Relaxed structures: I4/mmm CsAuCl3(112) on Pm-3m BaSnO3(110)

1 cell of CsAuCl3(112) on 3 of BaSnO3(110), with [11-1] along [1-11]; the film is strained by −2.5% and −4.5% in the plane and +4.2% along its normal. The learned potential PET-MAD placed the film on the substrate, for up to three pairs of terminations. DFT then relaxed up to 6 Å on each side of the interface, with the rest of the substrate held and the rest of the film rigid, and the same atoms of each slab alone.

The interface (12 Au, 21 Ba, 36 Cl, 12 Cs, 63 O and 21 Sn atoms), relaxed in r2SCAN+rVV10:
165
Lattice="4.1233 5.8312 0 -8.2465 5.8312 0 0 0 57.6" pbc="T T F"
O -6.184 4.471 6.971
O -2.061 4.47 6.971
O 2.063 4.471 6.971
Ba -4.122 5.684 7.979
Ba 0.001 5.684 7.979
Ba -4.122 11.515 7.979
O 0.001 2.621 8.123
O -4.122 8.452 8.123
O 0.001 8.452 8.123
Sn -2.06 2.974 8.22
Sn 2.063 2.974 8.22
Sn -2.06 8.805 8.22
O -6.185 7.136 9.418
O -2.061 7.136 9.418
O 2.062 7.136 9.418
O -2.065 4.23 9.791
O 2.058 4.23 9.791
O -2.065 10.061 9.791
O -0.001 0.017 11.05
O -4.124 5.848 11.05
O -0.001 5.848 11.05
Ba -0.002 2.889 11.101
Sn -6.185 5.826 11.054
Sn -2.062 5.826 11.054
Sn 2.061 5.826 11.054
Ba -4.126 8.72 11.101
Ba -0.003 8.72 11.101
O -2.062 1.458 12.523
O -6.185 4.373 12.523
O -2.062 4.373 12.523
O 2.062 4.373 12.523
O -6.185 7.289 12.523
O -2.062 7.289 12.523
Ba 0 0 13.981
O -4.123 2.916 13.981
Sn -2.062 2.916 13.981
O 0 2.916 13.981
Sn 2.062 2.916 13.981
Ba -4.123 5.831 13.981
Ba 0 5.831 13.981
O -4.123 8.747 13.981
Sn -2.062 8.747 13.981
O -2.062 1.458 15.439
O -6.185 4.373 15.439
O -2.062 4.373 15.439
O 2.062 4.373 15.439
O -6.185 7.289 15.439
O -2.062 7.289 15.439
O 0 0 16.896
Ba -4.123 2.916 16.896
Ba 0 2.916 16.896
Sn -6.185 5.831 16.896
O -4.123 5.831 16.896
Sn -2.062 5.831 16.896
O 0 5.831 16.896
Sn 2.062 5.831 16.896
Ba -4.123 8.747 16.896
O -2.062 1.458 18.354
O -6.185 4.373 18.354
O -2.062 4.373 18.354
O 2.062 4.373 18.354
O -6.185 7.289 18.354
O -2.062 7.289 18.354
Ba 0 0 19.812
O -4.123 2.916 19.812
Sn -2.062 2.916 19.812
O 0 2.916 19.812
Sn 2.062 2.916 19.812
Ba -4.123 5.831 19.812
Ba 0 5.831 19.812
O -4.123 8.747 19.812
Sn -2.062 8.747 19.812
O -2.062 1.458 21.27
O -6.185 4.373 21.27
O -2.062 4.373 21.27
O 2.062 4.373 21.27
O -6.185 7.289 21.27
O -2.062 7.289 21.27
O 0.001 0.025 22.75
Ba -0.002 2.92 22.687
Sn -6.181 5.821 22.739
Sn -2.051 5.826 22.732
O 0.001 5.835 22.696
Sn 2.048 5.838 22.733
O -4.126 5.856 22.72
Ba -4.107 8.726 22.7
Ba -0.021 8.711 22.721
O -2.119 4.253 24.012
O 2.073 4.309 24.049
O -2.041 10.108 24.095
O -2.039 7.16 24.314
O -6.164 7.14 24.364
O 2.025 7.128 24.384
O 0.004 2.752 25.447
Sn 2.05 2.975 25.538
O -4.124 8.662 25.477
Sn -2.06 2.96 25.561
Ba -4.058 5.706 25.645
O -0.01 8.541 25.635
Sn -2.061 8.745 25.64
Ba -4.138 11.493 25.655
Ba 0.001 5.744 25.983
O -2.039 4.401 26.852
O -6.116 4.549 26.856
O 2.03 4.249 27.009
Cl -2.483 7.348 27.745
Cl -0.851 1.667 27.999
Au -5.53 4.352 28.775
Cl 0.308 7.236 29.277
Au 2.288 6.06 29.547
Cs -5.741 7.862 29.544
Cs -1.861 4.531 29.729
Cl -3.934 10.782 29.715
Cl -4.961 4.391 31.007
Cl 1.384 4.793 31.262
Cl -2.868 7.491 31.666
Cl -0.626 1.914 31.797
Au 0.318 3.283 33.406
Cl -1.848 4.816 33.424
Au -3.799 6.199 33.368
Cl -5.744 7.591 33.376
Cs 0.285 7.675 33.357
Cs -3.735 10.556 33.378
Cl 1.262 4.631 35.034
Cl -4.684 4.942 35.133
Cl -0.752 1.761 35.517
Cl -2.581 7.913 35.619
Cs -1.64 4.867 37.273
Au 2.476 6.325 37.27
Cl 0.551 7.698 37.276
Cs -5.778 7.789 37.27
Au -1.651 9.245 37.273
Cl -3.847 10.787 37.267
Cl -4.842 4.746 38.926
Cl 1.582 5.058 39.024
Cl -2.733 7.707 39.409
Cl -0.438 2.197 39.51
Au 0.492 3.529 41.164
Cl -1.704 5.071 41.159
Au -3.628 6.44 41.162
Cl -5.553 7.813 41.167
Cs 0.488 7.904 41.162
Cs -3.621 10.813 41.164
Cl 1.424 4.862 42.817
Cl -4.521 5.173 42.916
Cl -0.59 1.991 43.3
Cl -2.418 8.143 43.402
Cs -1.478 5.097 45.055
Au 2.638 6.556 45.053
Cl 0.714 7.928 45.058
Cs -5.616 8.019 45.053
Au -1.488 9.475 45.056
Cl -3.684 11.017 45.05
Cl -4.682 4.965 46.708
Cl 1.718 5.256 46.761
Cl -2.611 7.883 47.403
Cl -0.304 2.389 47.484
Cs 0.609 8.044 48.815
Cs -3.53 10.958 48.82
Au 0.657 3.752 49.098
Cl -1.558 5.197 49.062
Au -3.557 6.54 49.073
Cl -5.492 7.973 49.073
Cl -4.564 5.106 50.614
Cl 1.653 5.165 50.625

The strained slab of I4/mmm CsAuCl3(112) alone (12 Au, 36 Cl and 12 Cs atoms), relaxed in r2SCAN+rVV10:
60
Lattice="4.1233 5.8312 0 -8.2465 5.8312 0 0 0 35.84" pbc="T T F"
Cl -0.702 1.845 6.521
Cl -2.786 7.641 6.547
Au 2.431 6.273 8.063
Cl 0.338 7.654 8.083
Au -1.787 9.055 8.072
Cl -3.816 10.593 8.079
Cs -1.731 4.747 8.303
Cs -5.867 7.668 8.3
Cl -4.947 4.588 9.694
Cl 1.48 4.925 9.706
Cl -0.583 2.004 10.412
Cl -2.874 7.523 10.41
Au 0.349 3.33 12.059
Cl -1.811 4.824 12.09
Au -3.792 6.22 12.107
Cl -5.768 7.623 12.1
Cs 0.343 7.689 12.05
Cs -3.782 10.605 12.053
Cl 1.258 4.631 13.74
Cl -4.687 4.943 13.838
Cl -0.756 1.761 14.223
Cl -2.584 7.913 14.325
Cs -1.644 4.867 15.978
Au 2.472 6.326 15.976
Cl 0.548 7.698 15.981
Cs -5.782 7.789 15.976
Au -1.654 9.245 15.979
Cl -3.85 10.787 15.973
Cl -4.845 4.747 17.631
Cl 1.579 5.058 17.73
Cl -2.736 7.707 18.114
Cl -0.441 2.197 18.216
Au 0.489 3.529 19.87
Cl -1.707 5.071 19.864
Au -3.631 6.441 19.867
Cl -5.556 7.813 19.872
Cs 0.485 7.904 19.867
Cs -3.624 10.813 19.87
Cl 1.421 4.862 21.523
Cl -4.524 5.173 21.621
Cl -0.593 1.991 22.006
Cl -2.421 8.143 22.107
Cs -1.481 5.097 23.761
Au 2.635 6.556 23.759
Cl 0.71 7.928 23.764
Cs -5.619 8.019 23.759
Au -1.491 9.475 23.762
Cl -3.687 11.017 23.756
Cl -4.686 4.965 25.413
Cl 1.714 5.257 25.467
Cl -2.614 7.883 26.109
Cl -0.307 2.389 26.19
Cs 0.606 8.044 27.521
Cs -3.533 10.958 27.526
Au 0.654 3.752 27.803
Cl -1.562 5.197 27.768
Au -3.56 6.541 27.779
Cl -5.496 7.973 27.779
Cl -4.568 5.107 29.319
Cl 1.65 5.165 29.331
